Relaxed structures: Pm-3m SrMg(100) on Fm-3m TaN(100)

9 cells of SrMg(100) on 16 of TaN(100), with [001] along [011]; the film is strained by −1.0% and −1.0% in the plane and +1.0% along its normal. The learned potential PET-MAD placed the film on the substrate, for up to three pairs of terminations. DFT then relaxed up to 6 Å on each side of the interface, with the rest of the substrate held and the rest of the film rigid, and the same atoms of each slab alone.

The interface (27 Mg, 96 N, 27 Sr and 96 Ta atoms), relaxed in r2SCAN+rVV10:
246
Lattice="12.4126 0 0 0 12.4126 0 0 0 38.4" pbc="T T F"
N 2.826 3.003 7.303
N 5.929 3.003 7.303
N 9.032 3.003 7.303
N 12.135 3.003 7.303
N 2.826 6.106 7.303
N 5.929 6.106 7.303
N 9.032 6.106 7.303
N 12.135 6.106 7.303
N 2.826 9.209 7.303
N 5.929 9.209 7.303
N 9.032 9.209 7.303
N 12.135 9.209 7.303
N 2.826 12.312 7.303
N 5.929 12.312 7.303
N 9.032 12.312 7.303
N 12.135 12.312 7.303
Ta 1.272 1.448 7.665
Ta 4.376 1.448 7.665
Ta 7.479 1.448 7.665
Ta 10.582 1.448 7.665
Ta 1.272 4.551 7.665
Ta 4.376 4.551 7.665
Ta 7.479 4.551 7.665
Ta 10.582 4.551 7.665
Ta 1.272 7.654 7.665
Ta 4.376 7.654 7.665
Ta 7.479 7.654 7.665
Ta 10.582 7.654 7.665
Ta 1.272 10.757 7.665
Ta 4.376 10.757 7.665
Ta 7.479 10.757 7.665
Ta 10.582 10.757 7.665
Ta 2.865 3.025 9.59
Ta 5.969 3.025 9.59
Ta 9.072 3.025 9.59
Ta 12.175 3.025 9.59
Ta 2.865 6.128 9.59
Ta 5.969 6.128 9.59
Ta 9.072 6.128 9.59
Ta 12.175 6.128 9.59
Ta 2.865 9.231 9.59
Ta 5.969 9.231 9.59
Ta 9.072 9.231 9.59
Ta 12.175 9.231 9.59
Ta 2.865 12.334 9.59
Ta 5.969 12.334 9.59
Ta 9.072 12.334 9.59
Ta 12.175 12.334 9.59
N 1.314 1.476 9.841
N 4.418 1.476 9.841
N 7.521 1.476 9.841
N 10.624 1.476 9.841
N 1.314 4.579 9.841
N 4.418 4.579 9.841
N 7.521 4.579 9.841
N 10.624 4.579 9.841
N 1.314 7.683 9.841
N 4.418 7.683 9.841
N 7.521 7.683 9.841
N 10.624 7.683 9.841
N 1.314 10.786 9.841
N 4.418 10.786 9.841
N 7.521 10.786 9.841
N 10.624 10.786 9.841
N 2.802 3.011 11.845
N 5.905 3.011 11.845
N 9.009 3.011 11.845
N 12.112 3.011 11.845
N 2.802 6.114 11.845
N 5.905 6.114 11.845
N 9.009 6.114 11.845
N 12.112 6.114 11.845
N 2.802 9.217 11.845
N 5.905 9.217 11.845
N 9.009 9.217 11.845
N 12.112 9.217 11.845
N 2.802 12.32 11.845
N 5.905 12.32 11.845
N 9.009 12.32 11.845
N 12.112 12.32 11.845
Ta 1.259 1.462 12.056
Ta 4.362 1.462 12.056
Ta 7.465 1.462 12.056
Ta 10.568 1.462 12.056
Ta 1.259 4.565 12.056
Ta 4.362 4.565 12.056
Ta 7.465 4.565 12.056
Ta 10.568 4.565 12.056
Ta 1.259 7.668 12.056
Ta 4.362 7.668 12.056
Ta 7.465 7.668 12.056
Ta 10.568 7.668 12.056
Ta 1.259 10.771 12.056
Ta 4.362 10.771 12.056
Ta 7.465 10.771 12.056
Ta 10.568 10.771 12.056
Ta 12.274 0.04 14.05
Ta 6.058 0.07 14.05
Ta 2.978 3.153 14.05
Ta 12.095 9.159 14.043
Ta 2.947 9.369 14.049
Ta 5.902 2.972 14.06
Ta 12.068 2.98 14.057
Ta 9.196 3.143 14.051
Ta 2.766 6.087 14.068
Ta 9.027 6.084 14.053
Ta 6.05 6.291 14.051
Ta 12.259 6.277 14.059
Ta 5.918 9.132 14.058
Ta 9.184 9.35 14.059
Ta 9.017 12.244 14.068
Ta 2.776 12.259 14.083
N 1.21 4.528 14.226
N 7.46 4.554 14.247
N 1.204 10.713 14.236
N 7.434 10.716 14.227
N 4.328 1.421 14.284
N 10.549 1.4 14.276
N 1.408 1.603 14.267
N 7.645 1.588 14.266
N 4.52 4.717 14.267
N 10.729 4.717 14.285
N 4.307 7.644 14.276
N 10.547 7.639 14.318
N 1.41 7.807 14.298
N 7.656 7.789 14.281
N 4.534 10.888 14.266
N 10.741 10.888 14.296
N 6.02 0.082 16.286
N 5.84 2.926 16.252
N 2.997 3.105 16.286
N 9.093 3.119 16.294
N 12.114 3.053 16.313
N 2.822 6.081 16.337
N 9.004 6.091 16.336
N 12.221 6.111 16.347
N 6.033 6.176 16.295
N 5.967 9.201 16.311
N 12.128 9.215 16.323
N 2.892 9.323 16.323
N 9.025 9.307 16.348
N 2.769 12.267 16.329
N 8.995 12.32 16.336
N 12.239 12.39 16.322
Ta 1.34 4.454 16.413
Ta 1.236 10.733 16.433
Ta 7.368 10.838 16.415
Ta 4.314 1.401 16.533
Ta 10.579 1.461 16.477
Ta 1.346 1.624 16.469
Ta 7.545 1.624 16.483
Ta 7.4 4.484 16.456
Ta 4.538 4.631 16.485
Ta 10.613 4.605 16.49
Ta 1.314 7.73 16.508
Ta 4.375 7.666 16.477
Ta 7.516 7.699 16.485
Ta 10.597 7.684 16.514
Ta 4.538 10.844 16.471
Ta 10.644 10.815 16.506
N 1.288 4.598 18.445
N 7.512 10.787 18.446
Ta 2.944 0.029 18.538
Ta 11.982 0.036 18.506
Ta 9.205 0.059 18.528
Ta 2.856 2.896 18.501
Ta 9.205 2.935 18.517
Ta 12.002 2.9 18.506
Ta 6.03 3.115 18.465
N 7.593 4.681 18.512
Ta 2.973 6.291 18.528
Ta 5.848 6.291 18.518
Ta 9.21 6.295 18.543
Ta 12.031 6.291 18.532
Ta 2.95 9.068 18.507
Ta 5.813 9.09 18.505
Ta 9.205 9.117 18.531
Ta 12.018 9.104 18.541
N 1.273 10.773 18.45
Ta 5.808 12.354 18.502
N 7.504 1.451 18.646
N 4.365 4.59 18.648
N 1.226 1.424 18.657
N 10.627 4.602 18.735
N 7.516 7.713 18.729
N 4.336 10.724 18.66
N 4.497 1.584 18.805
N 1.292 7.671 18.79
N 10.585 10.79 18.789
N 10.607 1.488 19.395
N 4.403 7.694 19.395
N 10.615 7.702 19.407
Mg 1.201 4.668 20.525
Mg 1.194 10.694 20.534
Mg 7.582 10.699 20.527
Mg 7.651 4.739 20.593
Mg 1.162 1.451 20.811
Mg 7.608 1.481 20.792
Mg 4.394 4.694 20.792
Mg 4.364 10.661 20.813
Mg 4.426 1.512 20.993
Sr 10.62 3.478 21.883
Sr 2.3 7.678 21.885
Sr 6.386 7.706 21.885
Sr 10.567 7.656 21.928
Sr 10.592 11.802 21.887
Sr 2.374 3.501 23.276
Sr 6.414 3.501 23.283
Sr 2.367 11.868 23.284
Sr 6.414 11.874 23.276
Mg 0.015 9.515 24.549
Mg 0.002 5.821 24.557
Mg 8.75 5.838 24.564
Mg 8.734 9.502 24.557
Mg 8.931 1.471 24.65
Mg 12.263 1.473 24.657
Mg 4.382 6.018 24.65
Mg 4.384 9.351 24.656
Mg 4.385 1.472 25.219
Sr 2.313 3.538 27.036
Sr 6.45 3.538 27.036
Sr 10.588 3.538 27.036
Sr 2.313 7.676 27.036
Sr 6.45 7.676 27.036
Sr 10.588 7.676 27.036
Sr 2.313 11.813 27.036
Sr 6.45 11.813 27.036
Sr 10.588 11.813 27.036
Mg 0.24 1.465 29.135
Mg 4.378 1.465 29.135
Mg 8.516 1.465 29.135
Mg 0.24 5.602 29.135
Mg 4.378 5.602 29.135
Mg 8.516 5.602 29.135
Mg 0.24 9.74 29.135
Mg 4.378 9.74 29.135
Mg 8.516 9.74 29.135
Sr 2.307 3.536 31.23
Sr 6.445 3.536 31.23
Sr 10.583 3.536 31.23
Sr 2.307 7.673 31.23
Sr 6.445 7.673 31.23
Sr 10.583 7.673 31.23
Sr 2.307 11.811 31.23
Sr 6.445 11.811 31.23
Sr 10.583 11.811 31.23

The strained slab of Pm-3m SrMg(100) alone (27 Mg and 27 Sr atoms), relaxed in r2SCAN+rVV10:
54
Lattice="12.4126 0 0 0 12.4126 0 0 0 24" pbc="T T F"
Mg 1.125 0.659 6.495
Mg 7.732 0.659 6.494
Mg 1.13 6.462 6.491
Mg 7.729 6.46 6.491
Mg 4.428 0.724 6.735
Mg 4.429 6.393 6.735
Mg 1.063 9.766 6.733
Mg 7.794 9.765 6.731
Mg 4.428 9.764 6.986
Sr 10.635 3.555 8.36
Sr 2.378 3.559 8.614
Sr 6.48 3.558 8.614
Sr 10.635 7.711 8.605
Sr 10.635 11.813 8.607
Sr 2.381 7.717 9.228
Sr 6.477 7.717 9.228
Sr 2.382 11.811 9.229
Sr 6.476 11.81 9.228
Mg 0.118 1.657 10.902
Mg 8.74 1.657 10.902
Mg 0.118 5.455 10.902
Mg 8.74 5.455 10.902
Mg 4.43 1.683 11.057
Mg 4.429 5.432 11.058
Mg 0.093 9.763 11.054
Mg 8.765 9.763 11.054
Mg 4.43 9.763 11.271
Sr 2.361 3.556 13.176
Sr 6.499 3.556 13.176
Sr 10.636 3.556 13.176
Sr 2.361 7.694 13.176
Sr 6.499 7.694 13.176
Sr 10.636 7.694 13.176
Sr 2.361 11.831 13.176
Sr 6.499 11.831 13.176
Sr 10.636 11.831 13.176
Mg 0.289 1.483 15.275
Mg 4.427 1.483 15.275
Mg 8.564 1.483 15.275
Mg 0.289 5.621 15.275
Mg 4.427 5.621 15.275
Mg 8.564 5.621 15.275
Mg 0.289 9.758 15.275
Mg 4.427 9.758 15.275
Mg 8.564 9.758 15.275
Sr 2.356 3.554 17.37
Sr 6.494 3.554 17.37
Sr 10.631 3.554 17.37
Sr 2.356 7.692 17.37
Sr 6.494 7.692 17.37
Sr 10.631 7.692 17.37
Sr 2.356 11.829 17.37
Sr 6.494 11.829 17.37
Sr 10.631 11.829 17.37

The interface (27 Mg, 96 N, 27 Sr and 96 Ta atoms), relaxed in r2SCAN+rVV10:
246
Lattice="12.4126 0 0 0 12.4126 0 0 0 38.4" pbc="T T F"
N 2.826 3.003 6.9
N 5.929 3.003 6.9
N 9.032 3.003 6.9
N 12.135 3.003 6.9
N 2.826 6.106 6.9
N 5.929 6.106 6.9
N 9.032 6.106 6.9
N 12.135 6.106 6.9
N 2.826 9.209 6.9
N 5.929 9.209 6.9
N 9.032 9.209 6.9
N 12.135 9.209 6.9
N 2.826 12.312 6.9
N 5.929 12.312 6.9
N 9.032 12.312 6.9
N 12.135 12.312 6.9
Ta 1.272 1.448 7.261
Ta 4.376 1.448 7.261
Ta 7.479 1.448 7.261
Ta 10.582 1.448 7.261
Ta 1.272 4.551 7.261
Ta 4.376 4.551 7.261
Ta 7.479 4.551 7.261
Ta 10.582 4.551 7.261
Ta 1.272 7.654 7.261
Ta 4.376 7.654 7.261
Ta 7.479 7.654 7.261
Ta 10.582 7.654 7.261
Ta 1.272 10.757 7.261
Ta 4.376 10.757 7.261
Ta 7.479 10.757 7.261
Ta 10.582 10.757 7.261
Ta 2.865 3.025 9.186
Ta 5.969 3.025 9.186
Ta 9.072 3.025 9.186
Ta 12.175 3.025 9.186
Ta 2.865 6.128 9.186
Ta 5.969 6.128 9.186
Ta 9.072 6.128 9.186
Ta 12.175 6.128 9.186
Ta 2.865 9.231 9.186
Ta 5.969 9.231 9.186
Ta 9.072 9.231 9.186
Ta 12.175 9.231 9.186
Ta 2.865 12.334 9.186
Ta 5.969 12.334 9.186
Ta 9.072 12.334 9.186
Ta 12.175 12.334 9.186
N 1.314 1.476 9.437
N 4.418 1.476 9.437
N 7.521 1.476 9.437
N 10.624 1.476 9.437
N 1.314 4.579 9.437
N 4.418 4.579 9.437
N 7.521 4.579 9.437
N 10.624 4.579 9.437
N 1.314 7.683 9.437
N 4.418 7.683 9.437
N 7.521 7.683 9.437
N 10.624 7.683 9.437
N 1.314 10.786 9.437
N 4.418 10.786 9.437
N 7.521 10.786 9.437
N 10.624 10.786 9.437
N 2.802 3.011 11.441
N 5.905 3.011 11.441
N 9.009 3.011 11.441
N 12.112 3.011 11.441
N 2.802 6.114 11.441
N 5.905 6.114 11.441
N 9.009 6.114 11.441
N 12.112 6.114 11.441
N 2.802 9.217 11.441
N 5.905 9.217 11.441
N 9.009 9.217 11.441
N 12.112 9.217 11.441
N 2.802 12.32 11.441
N 5.905 12.32 11.441
N 9.009 12.32 11.441
N 12.112 12.32 11.441
Ta 1.259 1.462 11.652
Ta 4.362 1.462 11.652
Ta 7.465 1.462 11.652
Ta 10.568 1.462 11.652
Ta 1.259 4.565 11.652
Ta 4.362 4.565 11.652
Ta 7.465 4.565 11.652
Ta 10.568 4.565 11.652
Ta 1.259 7.668 11.652
Ta 4.362 7.668 11.652
Ta 7.465 7.668 11.652
Ta 10.568 7.668 11.652
Ta 1.259 10.771 11.652
Ta 4.362 10.771 11.652
Ta 7.465 10.771 11.652
Ta 10.568 10.771 11.652
Ta 2.961 0.02 13.635
Ta 9.154 0.034 13.639
Ta 2.816 2.989 13.638
Ta 8.982 2.96 13.644
Ta 6.034 3.122 13.636
Ta 12.279 3.113 13.635
Ta 5.889 6.058 13.635
Ta 12.1 6.061 13.646
Ta 2.956 6.2 13.635
Ta 9.145 6.219 13.648
Ta 8.977 9.147 13.644
Ta 2.794 9.152 13.643
Ta 6.056 9.312 13.645
Ta 12.284 9.314 13.636
Ta 5.889 12.275 13.648
Ta 12.103 12.271 13.644
N 10.549 10.71 13.844
N 1.278 1.43 13.907
N 7.435 1.427 13.911
N 4.492 1.562 13.909
N 10.707 1.579 13.895
N 4.359 4.525 13.891
N 10.558 4.508 13.879
N 1.388 4.667 13.908
N 7.588 4.656 13.9
N 1.264 7.599 13.912
N 7.433 7.6 13.91
N 4.488 7.756 13.903
N 10.701 7.766 13.889
N 4.349 10.718 13.884
N 1.409 10.874 13.895
N 7.595 10.872 13.888
N 2.883 3.059 15.912
N 5.937 3.111 15.915
N 9.002 3.063 15.908
N 12.225 3.097 15.919
N 2.941 6.114 15.916
N 5.889 6.052 15.916
N 9.032 6.126 15.905
N 12.206 6.073 15.917
N 2.892 9.176 15.912
N 5.954 9.209 15.906
N 9.013 9.185 15.885
N 12.223 9.209 15.878
N 2.924 12.399 15.92
N 5.903 12.379 15.917
N 9.034 12.396 15.879
N 12.201 12.378 15.881
Ta 10.612 10.787 16.013
Ta 1.343 1.516 16.137
Ta 7.445 1.525 16.135
Ta 10.621 1.53 16.074
Ta 10.586 4.581 16.101
Ta 1.348 7.619 16.134
Ta 7.434 7.609 16.137
Ta 10.643 7.664 16.076
Ta 1.354 10.8 16.073
Ta 4.407 10.764 16.105
Ta 7.491 10.813 16.077
Ta 4.428 1.592 16.187
Ta 1.417 4.606 16.185
Ta 7.448 4.608 16.172
Ta 4.447 7.62 16.172
Ta 4.381 4.555 16.263
Ta 9.151 9.32 17.976
Ta 12.1 9.332 17.978
Ta 9.165 12.267 17.979
Ta 12.103 12.268 17.979
Ta 9.239 2.917 18.091
Ta 12.05 2.92 18.092
Ta 9.24 6.233 18.092
Ta 12.02 6.244 18.101
Ta 2.742 9.393 18.091
Ta 6.052 9.416 18.097
Ta 2.75 12.208 18.093
Ta 6.066 12.19 18.103
Ta 6.13 2.834 18.157
Ta 2.682 2.86 18.155
Ta 2.664 6.305 18.157
Ta 6.135 6.323 18.158
N 4.406 1.389 18.344
N 1.216 4.583 18.345
N 4.418 4.591 18.268
N 7.591 4.577 18.313
N 4.4 7.768 18.323
N 7.644 1.363 18.441
N 10.639 4.569 18.404
N 7.636 7.811 18.411
N 4.391 10.804 18.414
N 1.199 1.361 18.471
N 10.633 1.35 18.518
N 1.189 7.812 18.454
N 10.622 7.828 18.495
N 1.182 10.796 18.524
N 7.657 10.793 18.488
N 10.627 10.794 18.461
Sr 4.394 4.577 20.793
Sr 4.393 0.712 20.905
Sr 0.523 4.578 20.905
Sr 8.226 4.571 20.88
Sr 4.388 8.422 20.892
Sr 0.507 0.699 21.014
Sr 8.26 0.701 20.998
Sr 0.511 8.449 21.005
Sr 8.25 8.441 20.984
Mg 10.582 10.773 22.843
Mg 10.581 2.646 22.983
Mg 10.578 6.506 22.976
Mg 2.456 10.775 22.986
Mg 6.322 10.773 22.978
Mg 2.465 2.651 23.188
Mg 6.312 2.65 23.186
Mg 2.464 6.497 23.186
Mg 6.314 6.498 23.185
Sr 0.244 0.433 25.131
Sr 8.523 0.433 25.131
Sr 0.244 8.71 25.131
Sr 8.523 8.711 25.129
Sr 4.386 0.426 25.241
Sr 0.238 4.573 25.239
Sr 8.529 4.573 25.243
Sr 4.385 8.717 25.241
Sr 4.386 4.573 25.404
Mg 2.315 2.503 27.362
Mg 6.453 2.503 27.362
Mg 10.59 2.503 27.362
Mg 2.315 6.641 27.362
Mg 6.453 6.641 27.362
Mg 10.59 6.641 27.362
Mg 2.315 10.778 27.362
Mg 6.453 10.778 27.362
Mg 10.59 10.778 27.362
Sr 0.242 0.431 29.473
Sr 4.38 0.431 29.473
Sr 8.518 0.431 29.473
Sr 0.242 4.569 29.473
Sr 4.38 4.569 29.473
Sr 8.518 4.569 29.473
Sr 0.242 8.706 29.473
Sr 4.38 8.706 29.473
Sr 8.518 8.706 29.473
Mg 2.311 2.5 31.554
Mg 6.449 2.5 31.554
Mg 10.586 2.5 31.554
Mg 2.311 6.637 31.554
Mg 6.449 6.637 31.554
Mg 10.586 6.637 31.554
Mg 2.311 10.775 31.554
Mg 6.449 10.775 31.554
Mg 10.586 10.775 31.554

The strained slab of Pm-3m SrMg(100) alone (27 Mg and 27 Sr atoms), relaxed in r2SCAN+rVV10:
54
Lattice="12.4126 0 0 0 12.4126 0 0 0 24" pbc="T T F"
Sr 0.257 0.441 6.685
Sr 4.395 0.441 6.685
Sr 8.532 0.441 6.685
Sr 0.257 4.579 6.685
Sr 4.395 4.579 6.685
Sr 8.532 4.579 6.685
Sr 0.257 8.716 6.685
Sr 4.395 8.716 6.685
Sr 8.532 8.716 6.685
Mg 2.326 2.51 8.776
Mg 6.464 2.51 8.776
Mg 10.601 2.51 8.776
Mg 2.326 6.647 8.776
Mg 6.464 6.647 8.776
Mg 10.601 6.647 8.776
Mg 2.326 10.785 8.776
Mg 6.464 10.785 8.776
Mg 10.601 10.785 8.776
Sr 0.258 0.44 10.934
Sr 4.395 0.44 10.934
Sr 8.533 0.44 10.934
Sr 0.258 4.577 10.934
Sr 4.395 4.577 10.934
Sr 8.533 4.577 10.934
Sr 0.258 8.715 10.934
Sr 4.395 8.715 10.934
Sr 8.533 8.715 10.934
Mg 2.326 2.507 13.038
Mg 6.464 2.507 13.038
Mg 10.601 2.507 13.038
Mg 2.326 6.644 13.038
Mg 6.464 6.644 13.038
Mg 10.601 6.644 13.038
Mg 2.326 10.782 13.038
Mg 6.464 10.782 13.038
Mg 10.601 10.782 13.038
Sr 0.254 0.435 15.149
Sr 4.391 0.435 15.149
Sr 8.529 0.435 15.149
Sr 0.254 4.572 15.149
Sr 4.391 4.572 15.149
Sr 8.529 4.572 15.149
Sr 0.254 8.71 15.149
Sr 4.391 8.71 15.149
Sr 8.529 8.71 15.149
Mg 2.322 2.503 17.229
Mg 6.46 2.503 17.229
Mg 10.597 2.503 17.229
Mg 2.322 6.641 17.229
Mg 6.46 6.641 17.229
Mg 10.597 6.641 17.229
Mg 2.322 10.779 17.229
Mg 6.46 10.779 17.229
Mg 10.597 10.779 17.229
